Relaxed structures from a DFT study of these cases, among others:
- the reaction Zr(C2H5)2* + F* + C2H6(g) → Zr(C2H5)3* + HF(g) at a top Zr atom (originally bonded to 6 F) on β-ZrF4(100)
- the reaction Zr(C2H5)3* + F* → Zr vacancy + ZrF(C2H5)3(g) at a top Zr atom (originally bonded to 6 F) on β-ZrF4(100)
- the reaction Zr* + 4 F* → Zr vacancy + ZrF4(g) at a top Zr atom (originally bonded to 6 F) on β-ZrF4(100)
- the reaction Zr* + 4 F* + 3 C2H6(g) → Zr vacancy + ZrF(C2H5)3(g) + 3 HF(g) at a top Zr atom (originally bonded to 6 F) on β-ZrF4(100)
- the etch reaction ZrF4(s) + 3 C2H6(g) → ZrF(C2H5)3(g) + 3 HF(g) of bulk ZrF4 (C2/c)
- the reaction Zr(C2H5)2* + F* + Zn(C2H5)2(g) → Zr(C2H5)3* + ZnF(C2H5)(g) at a top Zr atom (originally bonded to 6 F) on β-ZrF4(100)
- the reaction Zr* + 4 F* + 3 Zn(C2H5)2(g) → Zr vacancy + ZrF(C2H5)3(g) + 3 ZnF(C2H5)(g) at a top Zr atom (originally bonded to 6 F) on β-ZrF4(100)
- a top Zr atom (originally bonded to 6 F) carrying 2 C2H5 (the surface has 2 F fewer) on β-ZrF4(100)

They can include metastable forms and reference structures, such as a clean host or a free molecule. Learned potentials proposed many of the starting structures, and made any amorphous part.

A slab (C6F125H15Zr32), relaxed in r2SCAN+rVV10 with the first 54 atoms held:
178
Lattice="12.5928 0 0 3.1541 12.1914 0 0 0 32.5" pbc="T T F"
F 8.293 0.229 6.013
F 3.203 1.425 6
F 3.574 6.325 6.014
F 11.076 7.521 6
F 10.513 4.226 6.604
F 6.764 6.041 6.618
F 5.794 10.322 6.604
F 14.638 12.137 6.618
F 1.495 4.386 6.896
F 9.369 10.482 6.896
F 5.878 0.895 7.079
F 13.751 6.991 7.079
F 4.005 3.724 7.285
F 11.879 9.819 7.285
Zr 4.113 1.719 7.613
Zr 2.83 5.574 7.57
Zr 11.987 7.815 7.613
Zr 10.704 11.67 7.57
F 10.845 2.102 8.087
F 6.126 8.197 8.088
F 8.74 5.354 8.188
F 4.021 11.45 8.188
F 11.486 5.972 8.32
F 6.767 12.068 8.32
F 4.787 5.819 8.4
F 12.66 11.915 8.4
Zr 11.532 0.152 8.48
Zr 10.416 4.125 8.471
Zr 6.812 6.248 8.48
Zr 5.697 10.221 8.471
F 7.436 0.999 9.049
F 2.662 2.151 9
F 2.717 7.094 9.049
F 10.536 8.247 9.001
F 0.376 1.393 9.327
F 5.309 2.244 9.284
F 8.855 3.015 9.265
F 12.305 3.808 9.312
F 6.688 4.335 9.289
F 8.249 7.488 9.327
F 13.182 8.34 9.285
F 4.135 9.111 9.265
F 7.586 9.904 9.312
F 14.561 10.431 9.289
F 2.225 4.56 9.396
F 10.1 10.656 9.396
F 10.72 0.757 10.428
Zr 7.088 2.545 10.386
Zr 1.327 2.974 10.4
F 10.132 5.055 10.414
F 6.001 6.853 10.428
Zr 2.369 8.641 10.386
Zr 9.201 9.069 10.4
F 5.413 11.15 10.414
F 14.064 7.036 11.403
F 9.691 7.279 11.447
F 6.262 0.958 11.468
F 1.825 1.198 11.489
F 8.662 1.651 11.473
F 3.085 3.358 11.499
F 5.624 3.512 11.523
F 8.032 4.05 11.465
F 13.408 4.639 11.537
F 3.907 7.737 11.493
F 7.555 8.55 11.539
F 10.969 9.425 11.477
F 3.301 10.165 11.457
F 12.283 2.458 11.584
F 13.5 9.559 11.558
F 8.651 10.733 11.563
F 5.564 9.583 12.343
Zr 4.653 11.474 12.346
F 12.21 0.105 12.39
Zr 10.593 1.459 12.371
F 10.3 3.48 12.414
Zr 9.38 5.377 12.352
F 7.481 6.184 12.397
Zr 5.885 7.565 12.372
F 12.969 11.777 12.735
F 5.074 5.687 12.765
F 11.405 5.679 12.754
F 6.638 11.777 12.779
F 4.626 1.791 13.045
Zr 13.418 6.023 13.124
F 10.573 11.288 13.068
Zr 4.327 3.81 13.16
F 2.674 5.149 13.204
F 12.462 7.889 13.152
Zr 12.163 9.921 13.172
Zr 8.666 12.079 13.174
F 9.406 6.722 13.941
F 2.202 7.424 13.876
F 9.228 1.753 13.954
F 2.697 2.772 14.037
F 6.258 3.572 14.035
F 13.045 4.015 13.991
F 8.627 4.306 14.041
F 4.62 7.909 13.991
F 7.139 8.063 14.011
F 10.5 8.935 13.999
F 3.938 10.408 14.029
F 1.429 0.626 14.065
F 14.07 9.781 14.071
F 6.836 1.136 14.164
F 11.769 1.828 14.154
F 8.412 10.247 14.158
F 4.566 0.325 15.022
Zr 0.984 2.369 15.064
F 4.189 4.491 15.105
F 12.822 6.265 15.063
Zr 8.874 8.353 15.135
F 11.984 10.694 15.11
Zr 7.823 2.701 15.187
Zr 3.072 8.844 15.156
F 9.693 3.099 16.07
F 7.976 6.72 16.06
F 3.47 6.955 16.104
F 10.503 7.422 16.148
F 1.809 3.955 16.167
F 13.904 8.278 16.194
F 8.256 0.954 16.329
F 2.344 1.422 16.338
F 5.996 2.259 16.263
F 4.83 9.117 16.255
F 9.8 9.823 16.314
F 15.258 10.354 16.45
F 7.472 9.126 16.452
F 7.499 4.192 16.556
F 12.27 2.463 16.661
F 11.532 5.178 16.904
Zr 4.409 1.122 16.982
Zr 3.367 5.119 17.044
Zr 12.36 7.135 17.029
F 5.409 5.491 17.13
Zr 11.179 11.171 17.084
F 6.591 11.442 17.117
F 9.245 12.083 17.111
F 3.926 3.122 17.357
F 14.084 6.033 17.443
F 11.951 9.178 17.417
F 13.152 11.512 17.485
Zr 10.773 3.471 17.873
Zr 7.373 5.84 17.944
Zr 6.103 9.607 17.914
F 6.077 7.597 18.229
F 9.23 4.722 18.302
H 3.258 8.222 18.254
F 4.472 10.517 18.496
F 9.862 1.943 18.554
F 8.559 7.213 18.558
H 0.443 0.954 18.665
Zr 14.817 10.812 18.657
F 11.959 6.919 18.847
F 4.394 0.993 18.854
F 3.483 5.238 18.911
F 10.872 11.21 18.929
H 14.341 8.071 19.147
C 2.69 8.635 19.106
F 12.022 3.758 19.256
F 7.154 9.909 19.44
C 12.604 0.438 19.542
F 6.762 5.002 19.514
H 11.732 1.029 19.853
H 11.817 9.254 20.136
C 3.469 8.386 20.398
C 13.499 10.604 20.409
H 12.937 11.553 20.37
H 5.101 12.048 20.368
H 3.786 7.345 20.508
H 4.375 9.003 20.472
C 1.034 0.375 20.669
C 12.6 9.465 20.863
H 1.334 1.369 21.015
H 13.164 8.541 21.003
H 14.294 10.785 21.158
H 2.865 8.635 21.272
H 3.785 12.037 21.537
H 12.101 9.685 21.812

A slab (C6F125H15Zr32), relaxed in r2SCAN+rVV10 with the first 54 atoms held:
178
Lattice="12.5928 0 0 3.1541 12.1914 0 0 0 32.5" pbc="T T F"
F 8.293 0.229 6.013
F 3.203 1.425 6
F 3.574 6.325 6.014
F 11.076 7.521 6
F 10.513 4.226 6.604
F 6.764 6.041 6.618
F 5.794 10.322 6.604
F 14.638 12.137 6.618
F 1.495 4.386 6.896
F 9.369 10.482 6.896
F 5.878 0.895 7.079
F 13.751 6.991 7.079
F 4.005 3.724 7.285
F 11.879 9.819 7.285
Zr 4.113 1.719 7.613
Zr 2.83 5.574 7.57
Zr 11.987 7.815 7.613
Zr 10.704 11.67 7.57
F 10.845 2.102 8.087
F 6.126 8.197 8.088
F 8.74 5.354 8.188
F 4.021 11.45 8.188
F 11.486 5.972 8.32
F 6.767 12.068 8.32
F 4.787 5.819 8.4
F 12.66 11.915 8.4
Zr 11.532 0.152 8.48
Zr 10.416 4.125 8.471
Zr 6.812 6.248 8.48
Zr 5.697 10.221 8.471
F 7.436 0.999 9.049
F 2.662 2.151 9
F 2.717 7.094 9.049
F 10.536 8.247 9.001
F 0.376 1.393 9.327
F 5.309 2.244 9.284
F 8.855 3.015 9.265
F 12.305 3.808 9.312
F 6.688 4.335 9.289
F 8.249 7.488 9.327
F 13.182 8.34 9.285
F 4.135 9.111 9.265
F 7.586 9.904 9.312
F 14.561 10.431 9.289
F 2.225 4.56 9.396
F 10.1 10.656 9.396
F 10.72 0.757 10.428
Zr 7.088 2.545 10.386
Zr 1.327 2.974 10.4
F 10.132 5.055 10.414
F 6.001 6.853 10.428
Zr 2.369 8.641 10.386
Zr 9.201 9.069 10.4
F 5.413 11.15 10.414
F 14.065 7.038 11.402
F 9.689 7.28 11.449
F 6.262 0.96 11.471
F 1.825 1.199 11.487
F 8.662 1.65 11.473
F 3.09 3.361 11.492
F 5.625 3.515 11.521
F 8.033 4.049 11.466
F 13.411 4.639 11.537
F 3.908 7.737 11.494
F 7.552 8.551 11.538
F 10.972 9.423 11.475
F 3.303 10.162 11.458
F 12.283 2.458 11.583
F 13.504 9.56 11.562
F 8.653 10.732 11.564
Zr 4.652 11.473 12.346
F 12.209 0.104 12.382
Zr 10.592 1.459 12.368
F 10.3 3.479 12.414
Zr 9.38 5.377 12.352
F 7.48 6.184 12.396
Zr 5.883 7.566 12.375
F 5.563 9.585 12.352
F 12.971 11.777 12.737
F 5.078 5.688 12.772
F 11.405 5.683 12.751
F 6.64 11.778 12.769
F 4.631 1.794 13.049
Zr 13.42 6.026 13.123
F 10.573 11.288 13.062
Zr 4.329 3.811 13.156
F 2.678 5.155 13.202
F 12.464 7.891 13.151
Zr 12.163 9.921 13.171
Zr 8.665 12.077 13.176
F 9.399 6.718 13.943
F 2.201 7.427 13.883
F 9.226 1.751 13.955
F 2.685 2.777 14.005
F 6.264 3.568 14.03
F 13.038 4.019 13.985
F 8.632 4.303 14.045
F 4.618 7.912 13.997
F 7.139 8.065 14.011
F 10.5 8.933 13.997
F 3.929 10.41 14.038
F 1.427 0.622 14.055
F 11.767 1.825 14.146
F 14.066 9.786 14.086
F 6.834 1.125 14.178
F 8.418 10.25 14.163
F 4.545 0.322 15.014
Zr 0.986 2.371 15.049
F 4.189 4.477 15.107
F 12.819 6.265 15.06
Zr 8.873 8.351 15.138
F 11.978 10.698 15.107
Zr 7.824 2.696 15.186
Zr 3.07 8.848 15.171
F 9.687 3.09 16.084
F 7.966 6.732 16.074
F 3.471 6.957 16.118
F 10.503 7.403 16.139
F 1.811 3.952 16.154
F 13.898 8.271 16.192
F 8.265 0.957 16.344
F 2.366 1.429 16.293
F 5.995 2.266 16.259
F 4.836 9.121 16.261
F 9.811 9.791 16.325
F 7.469 9.151 16.445
F 7.499 4.198 16.548
F 2.671 10.326 16.509
F 12.274 2.458 16.644
F 11.529 5.158 16.878
Zr 4.417 1.122 16.975
Zr 3.363 5.111 17.045
Zr 12.355 7.124 17.026
F 9.244 12.057 17.018
F 5.403 5.483 17.139
Zr 11.18 11.164 17.08
F 6.556 11.468 17.174
F 3.916 3.113 17.368
F 14.074 6.016 17.439
F 11.947 9.164 17.424
F 13.148 11.485 17.519
Zr 10.787 3.466 17.872
Zr 6.107 9.601 17.923
Zr 7.373 5.822 17.951
F 6.095 7.59 18.231
F 9.213 4.661 18.329
H 3.152 8.169 18.307
H 0.995 1.455 18.434
F 10.025 1.857 18.551
F 8.582 7.17 18.57
F 4.443 10.386 18.591
Zr 14.78 10.769 18.742
F 4.566 1.009 18.841
F 11.91 6.871 18.83
F 3.467 5.222 18.913
F 10.812 11.24 18.912
H 14.188 8.053 19.133
C 2.562 8.576 19.145
F 12.053 3.76 19.239
H 2.091 0.425 19.35
C 1.186 1.031 19.424
F 7.19 9.892 19.429
F 6.747 4.998 19.522
C 12.605 0.203 19.941
H 11.676 9.198 19.996
H 1.423 1.873 20.08
H 11.764 0.855 20.217
H 12.82 11.486 20.333
C 13.358 10.523 20.413
C 3.273 8.264 20.463
H 3.493 7.199 20.579
H 4.226 8.798 20.556
C 12.402 9.4 20.782
H 3.464 11.892 20.873
H 12.941 8.468 20.968
H 14.078 10.677 21.233
H 2.665 8.566 21.317
H 11.832 9.629 21.687

A slab (C6F125H15Zr32), relaxed in r2SCAN+rVV10 with the first 54 atoms held:
178
Lattice="12.5928 0 0 3.1541 12.1914 0 0 0 32.5" pbc="T T F"
F 8.293 0.229 6.013
F 3.203 1.425 6
F 3.574 6.325 6.014
F 11.076 7.521 6
F 10.513 4.226 6.604
F 6.764 6.041 6.618
F 5.794 10.322 6.604
F 14.638 12.137 6.618
F 1.495 4.386 6.896
F 9.369 10.482 6.896
F 5.878 0.895 7.079
F 13.751 6.991 7.079
F 4.005 3.724 7.285
F 11.879 9.819 7.285
Zr 4.113 1.719 7.613
Zr 2.83 5.574 7.57
Zr 11.987 7.815 7.613
Zr 10.704 11.67 7.57
F 10.845 2.102 8.087
F 6.126 8.197 8.088
F 8.74 5.354 8.188
F 4.021 11.45 8.188
F 11.486 5.972 8.32
F 6.767 12.068 8.32
F 4.787 5.819 8.4
F 12.66 11.915 8.4
Zr 11.532 0.152 8.48
Zr 10.416 4.125 8.471
Zr 6.812 6.248 8.48
Zr 5.697 10.221 8.471
F 7.436 0.999 9.049
F 2.662 2.151 9
F 2.717 7.094 9.049
F 10.536 8.247 9.001
F 0.376 1.393 9.327
F 5.309 2.244 9.284
F 8.855 3.015 9.265
F 12.305 3.808 9.312
F 6.688 4.335 9.289
F 8.249 7.488 9.327
F 13.182 8.34 9.285
F 4.135 9.111 9.265
F 7.586 9.904 9.312
F 14.561 10.431 9.289
F 2.225 4.56 9.396
F 10.1 10.656 9.396
F 10.72 0.757 10.428
Zr 7.088 2.545 10.386
Zr 1.327 2.974 10.4
F 10.132 5.055 10.414
F 6.001 6.853 10.428
Zr 2.369 8.641 10.386
Zr 9.201 9.069 10.4
F 5.413 11.15 10.414
F 14.064 7.04 11.405
F 9.687 7.282 11.449
F 6.258 0.964 11.474
F 1.825 1.2 11.487
F 8.662 1.649 11.471
F 3.092 3.357 11.492
F 5.623 3.516 11.52
F 8.033 4.047 11.466
F 13.414 4.64 11.536
F 3.909 7.739 11.499
F 7.549 8.553 11.536
F 10.975 9.421 11.47
F 3.303 10.162 11.459
F 12.282 2.459 11.582
F 13.503 9.56 11.559
F 8.652 10.734 11.56
Zr 4.652 11.476 12.345
F 12.211 0.105 12.381
Zr 10.591 1.459 12.368
F 10.302 3.481 12.419
Zr 9.381 5.376 12.353
F 7.482 6.183 12.389
Zr 5.887 7.567 12.375
F 5.563 9.586 12.356
F 11.409 5.689 12.745
F 12.971 11.778 12.733
F 5.079 5.691 12.774
F 6.639 11.782 12.768
F 4.631 1.791 13.063
Zr 13.42 6.026 13.128
F 10.573 11.291 13.052
Zr 4.33 3.811 13.153
F 2.677 5.151 13.199
F 12.473 7.895 13.169
Zr 12.162 9.923 13.169
Zr 8.663 12.073 13.178
F 9.406 6.713 13.943
F 2.222 7.426 13.873
F 9.219 1.749 13.951
F 2.691 2.779 14.012
F 6.261 3.568 14.028
F 13.036 4.015 13.972
F 8.625 4.304 14.041
F 4.631 7.915 14.013
F 7.147 8.055 14.008
F 10.491 8.934 13.978
F 3.933 10.417 14.038
F 1.43 0.627 14.058
F 11.766 1.82 14.145
F 14.077 9.795 14.073
F 6.828 1.118 14.182
F 8.412 10.245 14.151
F 4.537 0.3 15.031
Zr 0.985 2.378 15.045
F 4.191 4.494 15.101
F 12.842 6.255 15.068
Zr 8.882 8.349 15.138
F 11.97 10.698 15.098
Zr 7.819 2.696 15.186
Zr 3.072 8.849 15.154
F 9.691 3.094 16.066
F 1.82 3.968 16.138
F 7.982 6.724 16.071
F 10.525 7.421 16.13
F 13.894 8.275 16.149
F 5.972 2.261 16.248
F 3.475 6.982 16.15
F 8.241 0.968 16.343
F 2.349 1.443 16.315
F 4.819 9.167 16.278
F 9.797 9.809 16.307
F 7.456 9.146 16.429
F 15.244 10.332 16.503
F 12.259 2.524 16.615
F 7.499 4.18 16.559
F 11.537 5.181 16.889
Zr 4.406 1.119 16.983
Zr 3.372 5.113 17.034
F 5.416 5.474 17.118
Zr 12.372 7.135 17.053
Zr 11.176 11.169 17.081
F 9.23 12.058 17.06
F 6.482 11.484 17.226
F 3.91 3.116 17.368
F 11.939 9.182 17.393
F 14.078 6.008 17.462
F 13.14 11.524 17.458
H 0.492 0.559 17.867
Zr 10.777 3.484 17.859
Zr 7.376 5.828 17.945
Zr 6.123 9.581 17.942
F 6.069 7.572 18.228
F 9.241 4.746 18.286
H 2.766 8.14 18.354
F 9.824 1.999 18.584
F 8.538 7.215 18.571
Zr 14.814 10.803 18.665
F 4.566 1.029 18.85
F 11.823 6.895 18.835
H 13.674 8.454 18.828
F 4.432 10.075 18.795
C 0.262 0.46 18.947
F 3.503 5.24 18.901
F 10.836 11.159 18.921
H 12.01 1.141 19.14
C 14.728 8.588 19.137
F 12.032 3.755 19.246
F 7.286 9.892 19.384
F 6.768 4.985 19.515
H 1.865 1.826 19.561
H 2.28 0.12 19.689
C 1.459 0.834 19.793
H 2.24 6.796 20.387
C 13.441 11.119 20.353
H 12.942 12.087 20.36
C 2.363 7.88 20.459
H 12.711 10.331 20.535
H 3.375 8.063 20.832
H 3 10.722 20.759
H 1.194 0.851 20.852
H 14.257 8.236 21.217
C 14.647 11.053 21.274
H 14.913 12.019 21.7
H 14.547 10.318 22.071

A slab (C6F125H15Zr32), relaxed in r2SCAN+rVV10 with the first 54 atoms held:
178
Lattice="12.5928 0 0 3.1541 12.1914 0 0 0 32.5" pbc="T T F"
F 8.293 0.229 6.013
F 3.203 1.425 6
F 3.574 6.325 6.014
F 11.076 7.521 6
F 10.513 4.226 6.604
F 6.764 6.041 6.618
F 5.794 10.322 6.604
F 14.638 12.137 6.618
F 1.495 4.386 6.896
F 9.369 10.482 6.896
F 5.878 0.895 7.079
F 13.751 6.991 7.079
F 4.005 3.724 7.285
F 11.879 9.819 7.285
Zr 4.113 1.719 7.613
Zr 2.83 5.574 7.57
Zr 11.987 7.815 7.613
Zr 10.704 11.67 7.57
F 10.845 2.102 8.087
F 6.126 8.197 8.088
F 8.74 5.354 8.188
F 4.021 11.45 8.188
F 11.486 5.972 8.32
F 6.767 12.068 8.32
F 4.787 5.819 8.4
F 12.66 11.915 8.4
Zr 11.532 0.152 8.48
Zr 10.416 4.125 8.471
Zr 6.812 6.248 8.48
Zr 5.697 10.221 8.471
F 7.436 0.999 9.049
F 2.662 2.151 9
F 2.717 7.094 9.049
F 10.536 8.247 9.001
F 0.376 1.393 9.327
F 5.309 2.244 9.284
F 8.855 3.015 9.265
F 12.305 3.808 9.312
F 6.688 4.335 9.289
F 8.249 7.488 9.327
F 13.182 8.34 9.285
F 4.135 9.111 9.265
F 7.586 9.904 9.312
F 14.561 10.431 9.289
F 2.225 4.56 9.396
F 10.1 10.656 9.396
F 10.72 0.757 10.428
Zr 7.088 2.545 10.386
Zr 1.327 2.974 10.4
F 10.132 5.055 10.414
F 6.001 6.853 10.428
Zr 2.369 8.641 10.386
Zr 9.201 9.069 10.4
F 5.413 11.15 10.414
F 6.187 0.948 11.44
F 9.731 7.305 11.444
F 1.821 1.186 11.466
F 8.638 1.643 11.491
F 3.116 3.305 11.462
F 8.028 4.061 11.454
F 14.104 7.075 11.476
F 3.927 7.736 11.484
F 10.979 9.476 11.468
F 13.479 9.614 11.502
F 3.305 10.147 11.472
F 12.279 2.453 11.557
F 5.637 3.448 11.594
F 13.391 4.626 11.56
F 7.569 8.555 11.561
F 8.701 10.741 11.557
Zr 9.391 5.399 12.319
F 12.212 0.09 12.392
Zr 10.624 1.471 12.374
F 10.297 3.494 12.369
F 7.509 6.21 12.358
Zr 5.869 7.556 12.371
F 5.579 9.579 12.364
Zr 4.668 11.478 12.359
F 11.393 5.685 12.748
F 5.117 5.675 12.768
F 6.681 11.782 12.806
F 12.965 11.791 12.782
F 2.712 5.211 13.007
F 12.499 7.889 13.114
Zr 12.195 9.898 13.119
F 4.588 1.776 13.238
Zr 4.259 3.816 13.166
Zr 13.398 5.976 13.202
F 10.579 11.287 13.21
Zr 8.698 12.095 13.168
F 6.923 1.354 13.883
F 1.505 0.612 14.008
F 9.334 1.833 13.973
F 2.602 2.853 13.996
F 8.62 4.345 13.996
F 9.397 6.738 13.953
F 4.535 7.887 13.986
F 10.525 8.922 13.952
F 14.141 9.692 13.979
F 8.324 10.145 14.003
F 3.964 10.402 14.037
F 11.855 1.9 14.084
F 6.147 3.683 14.148
F 13.144 4.145 14.147
F 7.062 7.991 14.058
F 2.138 7.248 14.16
Zr 7.815 2.776 15.079
F 4.029 4.647 15.072
F 12.538 6.37 15.094
Zr 8.854 8.407 15.066
F 12.107 10.592 15.114
F 5.093 0.161 15.198
Zr 1 2.241 15.222
Zr 3.087 8.861 15.187
F 8.245 0.854 16.043
F 2.849 1.418 16.11
F 8 6.817 16.116
F 9.804 10.127 16.069
F 9.523 3.088 16.18
F 10.445 7.691 16.223
F 13.805 8.423 16.229
F 4.923 9.165 16.227
F 6.217 2.201 16.341
F 12.139 3.226 16.403
F 1.936 3.737 16.399
F 7.426 4.335 16.41
F 3.453 7.117 16.358
F 2.753 10.411 16.401
F 0.356 0.848 16.465
F 7.595 9.214 16.504
Zr 11.29 11.219 16.915
Zr 12.323 7.255 17.042
Zr 4.612 1.163 17.089
Zr 3.342 5.136 17.055
F 11.188 5.492 17.146
F 5.355 5.576 17.115
F 13.231 11.592 17.176
F 13.982 6.003 17.261
F 6.814 11.492 17.255
F 4.184 3.193 17.384
F 11.8 9.329 17.537
F 9.563 12.11 17.615
Zr 10.756 3.592 17.858
Zr 7.335 5.81 17.923
Zr 6.143 9.656 17.892
F 10.685 1.673 18.162
F 6.168 7.648 18.207
F 8.973 4.394 18.411
H 2.66 8.771 18.381
F 4.512 10.605 18.431
Zr 15.035 11.54 18.405
F 8.656 6.993 18.644
H 8.611 0.461 18.793
H 1.454 0.985 18.935
F 3.352 5.272 18.924
F 12.227 7.144 18.916
F 4.482 1.122 18.962
H 13.741 9.187 19.182
C 14.814 9.413 19.162
H 11.608 10.861 19.205
F 11.75 3.96 19.418
F 6.577 5.038 19.469
F 7.086 9.865 19.512
C 0.583 0.765 19.572
C 11.928 11.867 19.558
H 12.662 1.716 19.734
C 13.381 11.839 20.005
H 11.189 12.098 20.332
H 10.456 0.621 20.455
C 2.837 9.035 20.508
H 3.921 9.188 20.522
H 2.661 7.986 20.763
H 13.483 11.097 20.8
H 4.782 11.47 20.802
C 1.048 0.199 20.915
H 15.024 9.636 21.326
H 1.686 0.904 21.457
H 3.357 12.161 21.569
